Relaxed structures from a DFT study of gaseous InCl2; name: indium dichloride

They can include metastable forms and fragments. An ion may have rearranged or come apart. Learned potentials proposed many of the starting structures.

The cation of InCl2 (2 Cl and 1 In atoms, charge +1, singlet), relaxed in ωB97X-D3(BJ):
3
pbc="F F F"
In 0.002 0.003 0.002
Cl -1.887 0.399 1.047
Cl 1.885 -0.402 -1.049

The anion of InCl2 (2 Cl and 1 In atoms, charge -1, singlet), relaxed in ωB97X-D3(BJ):
3
pbc="F F F"
In 0.701 -0.861 -0.038
Cl -1.463 -0.418 -1.283
Cl 0.762 1.279 1.321
